Relaxed point defects in Ti7Al13 (Pmmm)

Each is one defect in a periodic cell, named by the atoms that it adds and removes. Nearby atoms may have rearranged, and its site needn't be the most stable one. Unless it was free, the lattice is the bulk crystal's, which may come from another functional.

One interstitial H atom (Al104HTi56, net moment 2.1 μB), relaxed in r2SCAN with the lattice free:
161
Lattice="7.8484 0 0 -11.7726 -3.9211 41.1041 -23.5452 -15.6844 82.2082" pbc="T T T"
Ti 1.976 0.001 -0.004
Ti 5.876 0.001 -0.004
Ti -1.961 -1.96 10.327
Ti 1.964 -1.96 10.327
Al 0.002 -1.96 12.4
Al 3.926 -1.96 12.4
Al -1.96 -1.96 14.488
Al 1.964 -1.96 14.488
Al -3.922 -1.96 16.579
Al 0.002 -1.96 16.579
Al -1.96 -1.96 18.454
Al 1.964 -1.96 18.454
Al -5.884 -3.921 20.548
Al -1.96 -3.921 20.548
Al -3.922 -1.96 20.548
Al 0.002 -1.96 20.548
Ti -3.922 -3.921 22.444
Ti 0.002 -3.921 22.444
Ti -5.884 -3.921 24.719
Ti -1.96 -3.921 24.719
Al -3.922 -3.921 26.607
Al 0.002 -3.921 26.607
Ti -5.884 -3.921 28.501
Ti -1.961 -3.921 28.501
Al -7.847 -3.921 30.587
Al -3.922 -3.921 30.588
Al -7.847 -5.881 32.674
Al -3.922 -5.881 32.674
Al -5.884 -3.921 32.676
Al -1.96 -3.921 32.676
Ti -9.808 -5.88 34.572
Ti -5.885 -5.88 34.572
Al -7.847 -3.921 34.775
Al -3.922 -3.921 34.777
Al -7.847 -5.882 36.79
Al -3.922 -5.883 36.799
Al -9.81 -3.921 36.787
Al -5.884 -3.921 36.787
Ti -7.847 -3.921 38.867
Ti -3.922 -3.921 38.876
Al -9.808 -5.883 39.022
Al -5.885 -5.883 39.022
H -11.771 -7.842 41.1
Ti -9.767 -7.842 41.1
Ti -5.926 -7.842 41.1
Ti -7.847 -5.863 41.1
Ti -11.771 -5.848 41.1
Al -9.808 -5.883 43.177
Al -5.885 -5.883 43.177
Ti -11.771 -7.842 43.34
Ti -7.847 -7.842 43.33
Al -9.81 -7.842 45.405
Al -5.883 -7.842 45.405
Al -11.771 -5.883 45.401
Al -7.847 -5.882 45.41
Al -11.771 -7.842 47.42
Al -7.847 -7.842 47.422
Ti -9.808 -5.88 47.628
Ti -5.885 -5.88 47.628
Al -13.733 -7.842 49.523
Al -9.809 -7.842 49.523
Al -11.771 -5.881 49.526
Al -7.847 -5.881 49.526
Ti -13.733 -9.802 51.432
Ti -9.808 -9.802 51.432
Al -11.771 -7.842 51.612
Al -7.847 -7.842 51.612
Al -11.771 -9.802 53.504
Al -7.847 -9.802 53.504
Ti -13.733 -7.842 53.699
Ti -9.809 -7.842 53.699
Al -13.733 -9.802 55.592
Al -9.809 -9.802 55.592
Al -15.695 -7.842 55.592
Al -11.771 -7.842 55.592
Ti -13.733 -7.842 57.48
Ti -9.809 -7.842 57.48
Al -15.695 -9.802 57.683
Al -11.771 -9.802 57.683
Al -13.733 -9.802 59.559
Al -9.809 -9.802 59.559
Ti -15.695 -7.842 59.756
Ti -11.771 -7.842 59.756
Al -17.657 -11.763 61.652
Al -13.733 -11.763 61.652
Al -15.695 -9.802 61.652
Al -11.771 -9.802 61.652
Ti -15.695 -11.763 63.548
Ti -11.771 -11.763 63.548
Al -17.657 -9.802 63.745
Al -13.733 -9.802 63.745
Al -15.695 -9.802 65.62
Al -11.771 -9.802 65.62
Ti -17.657 -11.763 65.823
Ti -13.733 -11.763 65.823
Al -15.695 -11.763 67.711
Al -11.771 -11.763 67.712
Al -17.657 -9.802 67.711
Al -13.733 -9.802 67.711
Ti -17.657 -11.763 69.605
Ti -13.733 -11.763 69.605
Al -19.619 -9.802 69.799
Al -15.695 -9.803 69.799
Al -19.619 -11.763 71.692
Al -15.695 -11.763 71.692
Ti -17.658 -9.802 71.872
Ti -13.733 -9.802 71.872
Al -19.619 -13.723 73.778
Al -15.695 -13.723 73.778
Al -17.657 -11.763 73.78
Al -13.733 -11.763 73.78
Ti -21.581 -13.724 75.676
Ti -17.657 -13.724 75.676
Al -19.619 -11.763 75.881
Al -15.695 -11.763 75.884
Al -19.619 -13.722 77.894
Al -15.695 -13.721 77.903
Al -21.583 -11.763 77.898
Al -17.656 -11.763 77.898
Ti -19.619 -11.763 79.973
Ti -15.695 -11.763 79.963
Al -21.581 -13.721 80.126
Al -17.657 -13.721 80.126
Ti -23.543 -13.757 82.204
Ti -19.619 -13.742 82.204
Al -21.581 -13.721 84.282
Al -17.657 -13.721 84.282
Ti -23.543 -15.684 84.427
Ti -19.619 -15.684 84.436
Al -21.582 -15.684 86.516
Al -17.656 -15.684 86.516
Al -23.543 -13.721 86.505
Al -19.619 -13.722 86.514
Al -23.543 -15.684 88.526
Al -19.619 -15.684 88.529
Ti -21.581 -13.724 88.732
Ti -17.657 -13.724 88.732
Al -25.505 -15.684 90.628
Al -21.581 -15.684 90.628
Al -23.543 -13.723 90.63
Al -19.619 -13.723 90.63
Al -23.543 -15.684 92.716
Al -19.619 -15.684 92.716
Ti -25.505 -15.684 94.803
Ti -21.582 -15.684 94.803
Al -27.468 -15.684 96.696
Al -23.543 -15.684 96.696
Ti -25.506 -15.684 98.584
Ti -21.581 -15.684 98.584
Ti -27.468 -15.684 100.86
Ti -23.543 -15.684 100.86
Al -29.43 -17.644 104.849
Al -25.506 -17.644 104.849
Al -27.468 -17.644 106.724
Al -23.543 -17.644 106.724
Al -29.43 -17.644 108.815
Al -25.506 -17.644 108.815
Al -31.392 -17.644 110.903
Al -27.468 -17.644 110.903
Ti -29.43 -17.645 112.976
Ti -25.505 -17.645 112.976
